Relaxed structures from a DFT study of the asymmetric 82° grain boundary (-1 3 -2)/(-1 0 1) in C54 TiSi2

They can include metastable forms and reference structures, such as a clean host or a free molecule. Learned potentials proposed many of the starting structures, and made any amorphous part.

A form of the boundary (120 Si and 60 Ti atoms), relaxed in r2SCAN:
180
Lattice="8.2465 0 -0.0075 0.0123 9.7648 0.0082 -1.7951 -4.0666 30.9701" pbc="T T T"
Si 7.595 8.798 0.445
Si 1.409 6.35 0.463
Ti 4.14 6.375 0.487
Si 6.87 6.393 0.517
Ti 2.079 8.808 0.488
Si 4.813 8.826 0.515
Si 7.579 2.106 1.547
Ti 2.075 2.116 1.584
Si 4.802 2.111 1.611
Si 5.521 4.534 1.567
Ti 0.01 4.555 1.603
Si 2.734 4.584 1.619
Si 0.69 0.204 2.541
Si 3.467 0.185 2.508
Ti 6.206 0.187 2.519
Si 5.534 7.509 2.537
Ti 0.035 7.527 2.558
Si 2.763 7.534 2.587
Si 3.447 3.292 3.629
Si 0.687 3.299 3.692
Ti 6.18 3.322 3.686
Si 1.417 5.695 3.711
Ti 4.146 5.73 3.742
Si 6.874 5.77 3.707
Si 7.573 1.325 4.462
Si 4.81 1.37 4.543
Si 1.424 8.634 4.545
Ti 2.074 1.359 4.596
Ti 4.167 8.686 4.635
Si 6.901 8.672 4.62
Si 7.556 4.538 5.776
Si 5.549 6.904 5.828
Ti 2.104 4.451 5.915
Si 4.816 4.555 5.937
Ti 0.052 6.915 5.883
Si 2.77 6.945 5.878
Si 5.646 0.025 6.447
Si 3.563 2.36 6.372
Si 0.555 2.521 6.404
Ti 6.228 2.522 6.451
Si 2.648 -0.044 6.592
Ti 0.035 0.061 6.577
Ti 6.189 5.753 8.013
Si 1.417 8.123 7.969
Ti 4.244 8.246 7.996
Si 0.683 5.781 8.099
Si 3.418 5.831 8.053
Si 6.953 8.167 8.094
Si 1.659 3.583 8.343
Ti 4.277 3.466 8.448
Si 3.729 0.981 8.51
Si 0.895 1.261 8.48
Ti 6.312 0.887 8.692
Si 6.945 3.371 8.654
Ti 0.155 -0.396 10.212
Si 4.733 6.843 10.192
Si 7.642 6.948 10.179
Ti 2.096 7.014 10.179
Si 2.844 -0.371 10.336
Ti 0.146 4.583 10.324
Si 5.626 4.569 10.34
Si 5.635 -0.708 10.37
Si 4.944 1.983 10.436
Ti 2.211 2.13 10.365
Si 2.826 4.621 10.368
Si -0.442 2.093 10.506
Ti 6.308 0.923 12.302
Ti 4.233 3.412 12.321
Ti 6.289 5.847 12.348
Si 1.454 -1.528 12.363
Ti 4.267 -1.516 12.359
Si 7.081 -1.514 12.352
Si 0.891 0.913 12.384
Si 3.524 0.924 12.384
Si 1.438 3.39 12.421
Si 7.028 3.402 12.434
Si 0.85 5.825 12.393
Si 3.508 5.854 12.395
Si -0.607 -0.214 14.434
Ti 2.182 -0.22 14.442
Si 4.982 -0.237 14.437
Si 5.579 2.202 14.428
Si 4.973 4.647 14.445
Ti 0.133 2.223 14.459
Si 2.916 2.231 14.459
Si -0.596 4.67 14.484
Ti 2.18 4.674 14.467
Ti 0.131 7.11 14.454
Si 2.905 7.11 14.466
Si 5.581 7.087 14.451
Si 0.854 -1.363 16.521
Si 3.531 -1.386 16.506
Ti 6.305 -1.386 16.518
Si 1.463 1.077 16.527
Ti 4.255 1.051 16.505
Si 7.031 1.054 16.488
Si 0.857 3.522 16.544
Si 3.519 3.493 16.513
Ti 6.302 3.501 16.513
Ti 4.253 5.944 16.53
Si 7.043 5.939 16.537
Si 1.454 5.961 16.535
Si -0.592 2.322 18.538
Ti 0.147 -0.123 18.624
Si 2.927 -0.13 18.577
Si 5.585 -0.101 18.579
Si 4.998 2.334 18.551
Si 2.911 4.8 18.588
Si 5.544 4.812 18.588
Si -0.646 7.238 18.62
Ti 2.168 7.241 18.613
Si 4.982 7.252 18.609
Ti 2.203 2.312 18.651
Ti 0.128 4.801 18.67
Si 6.877 3.631 20.466
Si 1.492 3.741 20.535
Si 3.609 1.103 20.604
Ti 6.289 1.141 20.648
Si 0.809 1.155 20.632
Ti 4.224 3.594 20.607
Si 3.591 6.095 20.635
Si 0.8 6.432 20.601
Ti 4.339 -1.29 20.793
Si 7.04 -1.224 20.785
Si 1.702 -1.119 20.78
Ti 6.281 6.12 20.759
Si -0.51 2.353 22.318
Ti 0.123 4.838 22.28
Ti 2.158 2.258 22.524
Si 5.54 4.464 22.492
Si 2.706 4.743 22.462
Si 4.776 2.141 22.629
Si -0.518 -2.443 22.878
Si 3.018 -0.106 22.919
Si 5.752 -0.057 22.873
Ti 2.191 -2.522 22.976
Si 5.018 -2.399 23.003
Ti 0.246 -0.029 22.959
Ti 6.4 5.664 24.394
Si 3.787 5.768 24.38
Ti 0.207 3.202 24.521
Si 0.79 5.699 24.525
Si 5.881 3.203 24.568
Si 2.872 3.364 24.6
Si 1.619 1.169 25.035
Si 0.886 -1.18 25.144
Si 3.665 -1.221 25.094
Ti 6.383 -1.191 25.089
Ti 4.332 1.273 25.057
Si -1.12 1.186 25.196
Ti 2.269 -2.962 26.337
Si -0.466 -2.948 26.352
Si 5.011 -2.91 26.427
Si 1.625 4.354 26.428
Ti 4.361 4.365 26.376
Si -1.138 4.399 26.51
Ti 2.29 -0.006 27.23
Si -0.439 -0.046 27.265
Si 5.018 0.029 27.261
Ti 0.255 2.402 27.286
Si 2.988 2.432 27.343
Si 5.749 2.425 27.279
Si 0.901 -1.785 28.435
Si 3.673 -1.81 28.385
Ti 6.401 -1.802 28.414
Si 5.746 5.52 28.431
Ti 0.229 5.537 28.453
Si 2.968 5.539 28.464
Si 3.702 1.14 29.353
Si 0.914 1.19 29.405
Ti 6.425 1.169 29.369
Si -1.143 3.618 29.425
Si 1.633 3.613 29.361
Ti 4.36 3.608 29.388
Si -1.16 -3.074 30.527
Si 1.623 -3.102 30.457
Ti 4.357 -3.084 30.484
Si -0.435 -0.669 30.455
Ti 2.295 -0.651 30.485
Si 5.027 -0.626 30.509

A form of the boundary (120 Si and 60 Ti atoms), relaxed in r2SCAN:
180
Lattice="8.2465 0 0.0003 0.0123 9.7648 0.0016 2.2053 1.3905 31.2954" pbc="T T T"
Si 2.743 6.404 0.533
Si 5.527 6.369 0.483
Ti 8.26 6.388 0.511
Si 0.688 8.841 0.532
Si 3.468 8.819 0.48
Ti 6.195 8.825 0.513
Si 3.459 2.087 1.534
Si 1.398 4.527 1.549
Si 0.685 2.111 1.595
Ti 6.192 2.1 1.574
Ti 4.13 4.543 1.58
Si 6.863 4.561 1.598
Si 7.6 0.198 2.531
Ti 2.077 0.215 2.581
Si 4.8 0.227 2.602
Si 1.42 7.525 2.55
Ti 4.153 7.537 2.577
Si 6.877 7.558 2.604
Ti 2.086 3.271 3.641
Si 7.586 3.268 3.618
Si 5.534 5.695 3.649
Si 4.809 3.276 3.685
Si 2.747 5.734 3.695
Ti 8.271 5.717 3.666
Si 0.697 1.374 4.629
Si 3.478 1.351 4.601
Ti 6.212 1.351 4.601
Si 5.547 8.659 4.629
Ti 8.292 8.689 4.643
Si 2.777 8.691 4.673
Si 3.466 4.437 5.706
Si 0.697 4.48 5.772
Ti 6.177 4.479 5.766
Si 1.433 6.878 5.797
Si 6.892 6.917 5.785
Ti 4.155 6.888 5.874
Si 7.601 2.534 6.518
Si 1.47 9.765 6.626
Si 4.791 2.51 6.663
Ti 2.067 2.55 6.728
Ti 4.211 9.791 6.699
Si 6.919 9.804 6.681
Ti 2.112 5.579 7.901
Si 7.546 5.668 7.856
Si 2.794 8.069 8.028
Ti 8.335 8.094 8.035
Si 4.809 5.701 8.07
Si 5.625 8.036 8.063
Si 2.723 0.953 8.518
Ti 8.309 1.26 8.525
Si 3.587 3.499 8.512
Si 5.693 1.102 8.567
Ti 6.219 3.587 8.552
Si 8.801 3.691 8.576
Si 1.329 9.629 10.333
Ti 4.168 9.624 10.253
Si 7.013 9.601 10.297
Ti 2.086 2.401 10.433
Si 4.844 7.221 10.41
Si 7.815 7.164 10.409
Ti 2.204 7.278 10.434
Si 4.899 2.357 10.522
Ti 4.205 4.827 10.49
Si 6.923 4.808 10.543
Si 1.534 4.893 10.522
Si 7.522 2.399 10.565
Si 3.469 1.189 12.48
Ti 6.276 1.199 12.534
Si 9.068 1.219 12.506
Si 2.886 3.652 12.542
Si 3.463 6.108 12.542
Si 9.044 6.146 12.541
Ti 6.268 6.155 12.478
Si 2.839 8.541 12.515
Si 5.53 8.559 12.464
Ti 8.285 8.564 12.526
Si 5.537 3.671 12.581
Ti 8.353 3.694 12.551
Si 1.41 2.49 14.607
Ti 4.195 2.487 14.6
Si 6.977 2.493 14.619
Ti 2.134 4.938 14.613
Si 4.912 4.94 14.622
Si 7.593 4.934 14.62
Si 1.419 7.393 14.618
Ti 4.2 7.388 14.599
Si 6.988 7.385 14.607
Ti 2.153 9.825 14.59
Si 4.93 9.823 14.597
Si 7.616 9.824 14.618
Si 2.849 1.337 16.677
Si 5.535 1.337 16.698
Ti 8.312 1.335 16.705
Si 3.478 3.776 16.688
Ti 6.266 3.772 16.696
Si 9.046 3.768 16.677
Si 2.873 6.226 16.675
Si 5.553 6.221 16.673
Ti 8.331 6.223 16.682
Si 3.488 8.667 16.677
Ti 6.27 8.673 16.696
Si 9.055 8.671 16.688
Ti 2.113 7.466 18.744
Si 4.928 7.489 18.714
Ti 2.18 2.596 18.769
Si 4.936 2.601 18.831
Si 7.627 2.62 18.781
Si 1.422 5.015 18.754
Ti 4.197 5.005 18.817
Si 7.002 5.052 18.754
Si 7.579 7.508 18.753
Si 1.397 9.941 18.789
Ti 4.189 9.961 18.761
Si 6.996 9.971 18.815
Si 2.944 8.762 20.73
Ti 6.26 6.333 20.805
Si 8.932 6.268 20.773
Si 3.542 6.352 20.753
Si 5.566 8.803 20.773
Si 5.621 3.939 20.885
Ti 8.261 3.883 20.861
Si 2.65 3.997 20.887
Ti 8.379 8.759 20.862
Ti 6.297 1.536 21.042
Si 9.136 1.532 20.962
Si 3.453 1.559 20.998
Si 1.665 7.469 22.719
Ti 4.246 7.573 22.743
Si 4.772 10.059 22.729
Si 6.878 7.661 22.783
Ti 2.156 9.901 22.77
Si 7.742 10.207 22.777
Si 4.84 3.124 23.232
Si 5.656 5.46 23.225
Ti 2.131 3.067 23.261
Si 7.672 3.091 23.267
Si 2.919 5.493 23.439
Ti 8.354 5.581 23.395
Si 3.547 1.356 24.614
Ti 6.254 1.369 24.597
Ti 8.398 8.61 24.567
Si 5.675 8.65 24.632
Si 8.995 1.396 24.669
Si 2.865 8.626 24.777
Ti 6.311 4.272 25.422
Si 3.573 4.243 25.51
Si 9.033 4.283 25.498
Ti 4.288 6.681 25.529
Si 9.768 6.681 25.523
Si 7 6.723 25.589
Si 7.688 2.469 26.622
Ti 2.173 2.472 26.652
Si 4.919 2.502 26.666
Ti 4.253 9.809 26.694
Si 6.988 9.81 26.695
Si 9.769 9.786 26.666
Ti 2.195 5.444 27.63
Si 7.719 5.426 27.6
Si 4.931 5.465 27.646
Si 5.656 7.884 27.61
Si 2.879 7.893 27.677
Ti 8.379 7.889 27.654
Si 3.589 3.602 28.691
Ti 6.312 3.623 28.718
Si 9.045 3.635 28.745
Si 5.665 10.933 28.693
Ti 8.388 10.946 28.714
Si 2.865 10.962 28.764
Si 3.603 6.6 29.697
Ti 6.336 6.617 29.715
Si 9.067 6.633 29.746
Si 9.78 9.049 29.7
Ti 4.273 9.06 29.721
Si 7.007 9.074 29.761
Ti 4.27 2.335 30.782
Si 6.997 2.341 30.815
Si 9.778 2.319 30.763
Ti 2.206 4.773 30.784
Si 4.938 4.792 30.812
Si 7.722 4.757 30.762

A form of the boundary (116 Si and 58 Ti atoms), relaxed in r2SCAN:
174
Lattice="8.2465 0 -0.0017 0.0123 9.7648 0.0116 -3.9685 -2.082 30.432" pbc="T T T"
Si 3.767 3.675 0.02
Si 1.71 6.117 0.028
Ti 7.221 6.104 0.007
Si 2.426 1.784 1
Ti 5.157 1.794 1.028
Si 4.503 9.104 1.011
Ti 7.236 9.121 1.041
Si 7.898 1.805 1.051
Si 1.719 9.135 1.058
Si 2.43 4.814 2.053
Ti 5.166 4.836 2.086
Si 7.913 4.845 2.112
Si 0.374 7.266 2.085
Ti 3.107 7.273 2.109
Si 5.842 7.296 2.133
Si 6.564 2.946 3.032
Si 0.402 0.471 3.059
Ti 3.121 0.496 3.081
Si 5.835 0.511 3.113
Ti 1.046 2.939 3.117
Si 3.769 2.959 3.108
Si 6.569 6.014 4.146
Ti 1.076 6.009 4.169
Si 3.786 6.02 4.224
Si 4.51 8.432 4.209
Si 1.73 8.47 4.244
Ti 7.243 8.466 4.249
Si 4.499 1.628 5.095
Ti 7.294 1.651 5.064
Si 2.449 4.088 5.142
Ti 5.187 4.098 5.11
Si 1.759 1.645 5.218
Si -0.322 4.133 5.163
Si 0.438 -0.165 6.319
Si 2.44 7.153 6.259
Ti 5.165 7.203 6.349
Ti 3.134 -0.16 6.424
Si 5.789 0.019 6.418
Si -0.331 7.198 6.38
Si 0.355 2.675 7.102
Si 5.968 2.689 7.058
Si 6.587 5.167 7.104
Ti 3.2 2.689 7.191
Si 3.787 5.173 7.226
Ti 1.055 5.228 7.283
Si 6.516 8.398 8.449
Ti 1.081 8.313 8.49
Si 3.94 8.433 8.712
Si 2.492 0.793 8.84
Ti 5.243 1.12 8.939
Si -0.353 0.851 9.015
Si 1.669 3.457 9.04
Ti -0.967 3.683 9.091
Si 4.661 3.677 9.085
Si 2.561 6.173 9.071
Ti 5.206 6.166 9.13
Si -0.466 6.267 9.15
Ti 3.132 2.473 10.905
Si 3.928 0.05 10.969
Ti 1.158 0.121 11.036
Si 6.598 0.079 11.023
Ti 1.08 4.982 10.986
Si 0.335 2.496 11.052
Si 5.975 2.495 11.073
Si 3.861 4.942 11.082
Si 6.515 4.973 11.128
Ti 3.188 7.414 11.09
Si 5.913 7.411 11.129
Si 0.515 7.474 11.103
Ti -0.973 1.375 13.146
Si 1.815 1.364 13.134
Si 4.497 1.362 13.099
Si -0.208 3.818 13.141
Si 2.445 3.781 13.094
Si 1.852 6.234 13.127
Ti -0.927 6.279 13.136
Si -0.239 8.717 13.14
Si 2.456 8.69 13.148
Ti 5.237 8.701 13.132
Ti 5.229 3.794 13.152
Si 4.506 6.243 13.166
Si 0.393 0.209 15.213
Ti 3.176 0.203 15.217
Si 5.961 0.213 15.208
Si -1.668 2.646 15.215
Si 3.893 2.637 15.201
Ti 1.117 2.654 15.216
Si 0.391 5.082 15.232
Ti 3.167 5.065 15.218
Si 5.952 5.073 15.219
Si -1.677 7.506 15.226
Ti 1.108 7.517 15.217
Si 3.891 7.51 15.22
Ti -0.953 -0.982 17.301
Si 1.828 -0.971 17.286
Si 4.523 -0.998 17.293
Ti 5.211 1.44 17.298
Si -0.223 1.476 17.268
Si 2.432 1.485 17.307
Ti -0.945 3.925 17.282
Si 1.839 3.938 17.339
Si 4.492 3.901 17.293
Ti 5.257 6.344 17.288
Si -0.213 6.357 17.334
Si 2.469 6.355 17.299
Si 3.769 0.246 19.331
Si -1.629 0.308 19.305
Ti 1.096 0.305 19.344
Si -2.231 2.747 19.306
Ti 3.204 2.737 19.448
Si 0.423 2.777 19.352
Si -1.691 5.224 19.361
Si 3.949 5.223 19.381
Si -2.314 7.64 19.411
Ti 3.126 7.598 19.398
Ti 1.152 5.246 19.528
Si 0.356 7.669 19.465
Si 4.75 1.452 21.283
Ti -0.922 1.553 21.304
Si -0.377 4.042 21.349
Ti 5.251 4.036 21.342
Si 1.723 1.546 21.363
Si 2.615 4.263 21.394
Si 4.637 6.868 21.418
Ti -0.959 6.599 21.495
Si 1.792 6.926 21.594
Si 0.344 -0.714 21.722
Ti 3.203 -0.593 21.944
Si -2.232 -0.679 21.985
Si 0.496 2.546 23.208
Ti 3.229 2.491 23.15
Ti 1.084 5.03 23.243
Si -2.304 2.552 23.329
Si 3.929 5.044 23.331
Si -1.684 5.03 23.375
Si -1.505 7.7 24.016
Ti 1.15 7.879 24.009
Ti -0.881 0.516 24.085
Si 4.615 0.521 24.053
Si 3.846 7.884 24.115
Si 1.844 0.566 24.175
Si 2.525 6.074 25.216
Ti -0.903 3.621 25.324
Si 1.835 3.631 25.291
Si 4.606 3.586 25.271
Si -0.216 6.092 25.339
Ti -3.01 6.068 25.37
Si 2.554 -0.751 26.19
Ti -2.96 -0.747 26.185
Si -0.226 -0.713 26.225
Si 0.498 1.699 26.21
Si -2.285 1.706 26.288
Ti 3.208 1.71 26.264
Si 0.514 4.76 27.325
Ti 3.238 4.78 27.317
Si -1.551 7.208 27.321
Si -2.28 4.773 27.401
Ti 1.163 7.223 27.352
Si 3.882 7.248 27.375
Si -1.558 0.423 28.301
Ti 1.177 0.446 28.324
Si 3.91 0.453 28.349
Si -3.629 2.874 28.322
Ti -0.882 2.883 28.347
Si 1.854 2.905 28.381
Ti -2.952 -1.402 29.393
Si -0.219 -1.385 29.423
Si 2.565 -1.416 29.375
Si -3.614 5.914 29.383
Ti -0.873 5.925 29.405
Si 1.858 5.935 29.434
Ti -2.937 1.615 30.427
Si 2.574 1.602 30.406
Si 0.517 4.044 30.413

A form of the boundary (112 Si and 56 Ti atoms), relaxed in r2SCAN:
168
Lattice="8.2465 0 0.0008 0.0123 9.7648 -0.0045 -1.9003 4.7512 29.3165" pbc="T T T"
Si 1.396 6.394 0.504
Ti 4.127 6.404 0.536
Ti 2.073 8.847 0.539
Si 7.584 8.83 0.51
Si 6.856 6.416 0.563
Si 4.801 8.865 0.566
Ti 2.078 2.077 1.546
Si 7.593 2.061 1.523
Ti 0.008 4.516 1.536
Si 5.527 4.511 1.517
Si 4.807 2.097 1.571
Si 2.747 4.524 1.559
Si 5.533 7.547 2.579
Ti 0.016 7.573 2.601
Si 2.767 7.581 2.639
Si 3.473 9.998 2.618
Ti 6.21 10.007 2.626
Si 0.695 10.032 2.656
Si 1.415 5.68 3.529
Si 0.684 3.241 3.636
Si 3.497 3.186 3.577
Ti 6.211 3.22 3.612
Ti 4.148 5.661 3.623
Si 6.875 5.673 3.627
Si 7.584 1.4 4.736
Si 1.402 8.765 4.684
Ti 4.164 8.764 4.715
Si 6.881 8.752 4.731
Ti 2.079 1.44 4.818
Si 4.803 1.459 4.797
Si 7.646 4.328 5.629
Ti 2.143 4.39 5.551
Ti 0.029 6.822 5.594
Si 5.563 6.813 5.606
Si 2.756 6.863 5.63
Si 4.856 4.353 5.738
Si 5.579 9.861 6.711
Ti 0.026 9.953 6.858
Si 3.43 2.535 7.015
Ti 6.244 2.58 6.988
Si 2.693 9.888 6.978
Si 0.721 2.795 7.124
Si 0.821 5.439 7.55
Si 3.443 5.401 7.579
Si 1.409 7.878 7.583
Ti 6.3 5.495 7.675
Ti 4.19 7.872 7.733
Si 6.906 7.954 7.724
Si 4.745 1.548 9.132
Si 7.612 1.582 9.141
Ti 2.053 1.655 9.328
Si 5.694 3.709 9.383
Ti 0.122 4.022 9.501
Si 2.711 8.997 9.541
Si 5.608 9.002 9.533
Si 2.82 4.037 9.551
Si 4.795 6.243 9.551
Si -0.486 6.511 9.591
Ti 2.12 6.517 9.591
Ti 0.095 8.969 9.604
Ti 4.254 2.886 11.444
Ti 6.262 5.307 11.433
Si 1.418 2.884 11.539
Si 7.017 2.873 11.489
Ti 4.201 7.784 11.459
Si 3.526 10.245 11.533
Ti 6.284 10.235 11.537
Si 0.825 5.337 11.595
Si 3.474 5.302 11.576
Si 1.404 7.807 11.616
Si 6.959 7.769 11.568
Si 0.815 10.263 11.577
Si 4.924 4.139 13.592
Si -0.651 4.178 13.601
Ti 2.138 4.169 13.641
Si 2.87 6.624 13.632
Si 5.54 6.578 13.576
Si 4.943 9.038 13.589
Si -0.632 9.067 13.641
Ti 0.094 11.506 13.633
Si 2.872 11.505 13.62
Si 5.565 11.485 13.614
Ti 0.088 6.626 13.659
Ti 2.155 9.076 13.651
Si 0.797 3.018 15.705
Si 3.489 2.997 15.699
Ti 6.267 2.997 15.686
Ti 4.206 5.426 15.668
Si 6.993 5.435 15.678
Si 1.418 5.464 15.729
Si 0.821 7.924 15.743
Si 3.491 7.878 15.687
Ti 6.273 7.876 15.66
Ti 4.224 10.333 15.678
Si 7.012 10.325 15.718
Si 1.437 10.363 15.727
Si 5.546 4.239 17.742
Si 4.958 6.695 17.703
Si 2.887 9.2 17.743
Si 5.537 9.165 17.724
Ti 0.077 4.268 17.782
Si 2.835 4.257 17.786
Si -0.598 6.734 17.751
Si -0.656 11.629 17.83
Si 4.944 11.618 17.78
Ti 2.16 6.718 17.86
Ti 0.099 9.195 17.886
Ti 2.107 11.616 17.874
Ti 6.267 5.534 19.715
Ti 4.241 7.985 19.728
Si 6.847 7.991 19.727
Si 0.754 5.5 19.786
Si 3.651 5.505 19.778
Si 1.566 8.26 19.768
Si 3.541 10.465 19.768
Ti 6.239 10.48 19.818
Si 0.667 10.793 19.936
Ti 4.309 12.847 19.991
Si -1.251 12.92 20.177
Si 1.616 12.954 20.187
Si -0.545 6.548 21.595
Ti 2.172 6.63 21.586
Ti 0.062 9.007 21.643
Si 4.953 6.624 21.736
Si 2.918 9.101 21.74
Si 5.54 9.064 21.769
Si 5.64 11.708 22.195
Si 3.669 4.615 22.34
Ti 0.118 11.922 22.331
Si 2.931 11.967 22.303
Ti 6.335 4.549 22.461
Si 0.782 4.641 22.608
Si 1.505 10.15 23.581
Si 3.605 7.64 23.689
Si 0.799 7.689 23.713
Ti 6.333 7.68 23.725
Si -1.285 10.174 23.69
Ti 4.219 10.112 23.768
Si 1.559 13.043 24.521
Ti 4.283 13.063 24.5
Ti 2.198 5.739 24.604
Si 4.959 5.737 24.634
Si -0.519 5.75 24.588
Si -1.223 13.102 24.583
Si -0.513 8.829 25.692
Ti 2.214 8.841 25.696
Ti 0.15 11.283 25.707
Si 2.864 11.316 25.742
Si 5.677 11.262 25.683
Si 4.946 8.822 25.79
Ti 0.151 4.496 26.693
Si 2.889 4.504 26.701
Si 5.666 4.47 26.663
Si 3.594 6.921 26.68
Ti 6.345 6.93 26.718
Si 0.828 6.956 26.739
Si 1.555 12.406 27.748
Si 0.835 9.991 27.801
Si 3.614 9.978 27.76
Ti 6.353 9.986 27.783
Si -1.232 12.441 27.796
Ti 4.283 12.425 27.773
Si 1.561 5.637 28.753
Si -1.223 5.673 28.809
Ti 4.289 5.656 28.78
Si -0.494 8.086 28.756
Ti 2.234 8.098 28.783
Si 4.966 8.108 28.815

A form of the boundary (116 Si and 58 Ti atoms), relaxed in r2SCAN:
174
Lattice="8.2465 0 -0.0017 0.0123 9.7648 -0.0056 -1.9563 0.7644 30.3255" pbc="T T T"
Ti 0.018 6.381 0.492
Si 2.744 6.395 0.53
Si 5.53 6.36 0.473
Si 0.69 8.83 0.523
Si 3.47 8.803 0.461
Ti 6.199 8.819 0.502
Si 3.452 2.096 1.535
Si 0.685 2.112 1.6
Ti 6.2 2.114 1.577
Si 1.397 4.526 1.557
Ti 4.135 4.543 1.586
Si 6.867 4.575 1.608
Si 7.593 0.196 2.524
Si 1.405 7.513 2.538
Ti 2.077 0.205 2.554
Si 4.806 0.224 2.563
Ti 4.151 7.538 2.574
Si 6.894 7.541 2.597
Si 7.608 3.266 3.617
Si 5.543 5.686 3.646
Ti 2.069 3.292 3.675
Si 4.794 3.293 3.683
Ti 0.032 5.707 3.728
Si 2.758 5.736 3.688
Si 3.445 1.321 4.522
Si 0.731 1.368 4.61
Ti 6.203 1.36 4.616
Ti 0.057 8.694 4.636
Si 2.786 8.684 4.643
Si 5.553 8.656 4.555
Ti 6.248 4.449 5.786
Si 3.393 4.505 5.776
Si 1.436 6.871 5.77
Ti 4.18 6.895 5.763
Si 6.891 6.931 5.81
Si 0.75 4.489 5.93
Si 4.672 2.563 6.314
Si 7.646 2.336 6.366
Si 1.564 9.764 6.536
Si 6.787 9.738 6.598
Ti 4.148 9.887 6.686
Ti 2.138 2.485 6.796
Ti 0.075 8.176 7.845
Si 4.764 5.754 7.929
Si 5.514 8.123 7.851
Ti 2.077 5.753 7.959
Si 7.521 5.787 7.956
Si 2.77 8.193 8.02
Si 5.787 3.627 8.132
Si 0.001 0.935 8.436
Ti 0.101 3.448 8.38
Si 4.101 1.921 8.632
Si 1.92 2.086 9.785
Ti 4.232 9.4 9.886
Ti 6.271 2.033 10.013
Ti 4.174 4.438 9.988
Si 0.673 6.869 9.983
Si 3.588 6.911 9.982
Ti 6.223 6.954 9.974
Si 1.505 9.266 9.975
Si 6.882 9.351 10.03
Si 1.522 4.48 10.066
Si 6.86 4.524 10.19
Si -0.64 0.916 12.023
Si 4.871 0.901 12.002
Ti 0.091 3.339 11.953
Si 2.863 3.327 12.017
Ti 2.133 5.832 12.021
Si 2.904 8.233 12.027
Ti 0.115 8.25 12.028
Ti 2.096 0.865 12.056
Si 5.442 3.318 12.05
Si -0.63 5.811 12.106
Si 4.923 5.781 12.061
Si 5.532 8.218 12.061
Si 1.378 2.165 14.118
Ti 4.164 2.17 14.119
Si 6.954 2.185 14.107
Si 0.773 4.597 14.098
Si 3.437 4.618 14.12
Ti 6.22 4.623 14.135
Si 1.396 7.044 14.136
Ti 4.189 7.054 14.139
Si 0.789 9.491 14.138
Si 3.464 9.499 14.124
Ti 6.249 9.518 14.108
Si 6.958 7.075 14.163
Ti 0.048 0.993 16.218
Si 2.833 1.012 16.202
Si 5.507 1.021 16.187
Si -0.661 3.437 16.163
Ti 2.107 3.457 16.187
Si 4.9 3.467 16.19
Ti 0.076 5.888 16.191
Si 2.86 5.894 16.206
Si 5.523 5.915 16.227
Si -0.657 8.327 16.218
Ti 2.132 8.342 16.207
Si 4.918 8.346 16.207
Si 6.926 4.701 18.22
Si 0.764 2.294 18.264
Si 3.393 2.279 18.299
Ti 6.181 2.261 18.298
Si 1.373 4.731 18.264
Ti 4.163 4.68 18.305
Si 0.855 7.193 18.276
Si 3.433 7.184 18.309
Si 1.425 9.611 18.324
Ti 4.201 9.647 18.269
Si 6.937 9.595 18.302
Ti 6.206 7.172 18.372
Si -0.564 5.988 20.135
Si -0.585 1.16 20.295
Si 2.708 3.601 20.343
Si 5.624 3.642 20.342
Si 4.774 6.032 20.259
Ti 2.123 6.074 20.337
Ti 0.025 8.479 20.313
Ti 2.065 1.112 20.439
Si 4.791 1.246 20.35
Ti 0.074 3.558 20.352
Si 4.377 8.426 20.54
Si 2.195 8.591 21.693
Ti 6.196 7.064 21.946
Si 6.296 9.577 21.889
Si 0.51 6.885 22.193
Si 3.527 2.319 22.305
Si -1.225 4.725 22.37
Si 1.532 4.757 22.396
Ti 4.219 4.759 22.367
Ti 6.221 2.335 22.48
Si 0.782 2.389 22.475
Ti 4.158 8.026 23.53
Ti 2.148 0.625 23.639
Si -0.491 0.773 23.728
Si 4.732 0.748 23.789
Si 1.624 7.949 24.011
Si -1.35 8.175 23.959
Si 5.546 6.023 24.395
Si -0.595 3.581 24.516
Si 2.903 6.007 24.549
Ti 0.048 6.062 24.539
Ti 2.116 3.616 24.562
Si 4.861 3.641 24.556
Si 3.51 1.827 25.682
Ti 6.239 1.817 25.69
Si 5.566 9.144 25.716
Ti 0.094 9.151 25.709
Si 0.743 1.856 25.77
Si 2.852 9.191 25.804
Si 3.539 4.775 26.638
Ti 6.265 4.805 26.598
Si 1.502 7.219 26.643
Si 0.753 4.826 26.68
Si -1.312 7.245 26.709
Ti 4.228 7.22 26.651
Si -0.597 2.97 27.728
Ti 2.145 2.973 27.752
Si 4.891 2.999 27.787
Si -1.296 10.315 27.802
Si 1.491 10.288 27.763
Ti 4.219 10.306 27.771
Si -0.57 5.937 28.717
Ti 2.161 5.969 28.74
Ti 0.096 8.397 28.748
Si 5.611 8.4 28.726
Si 4.899 5.986 28.768
Si 2.845 8.416 28.791
Ti 0.098 1.693 29.824
Si 5.606 1.682 29.803
Si 3.552 4.117 29.795
Ti 6.279 4.131 29.834
Si 2.827 1.708 29.865
Si 0.767 4.151 29.852
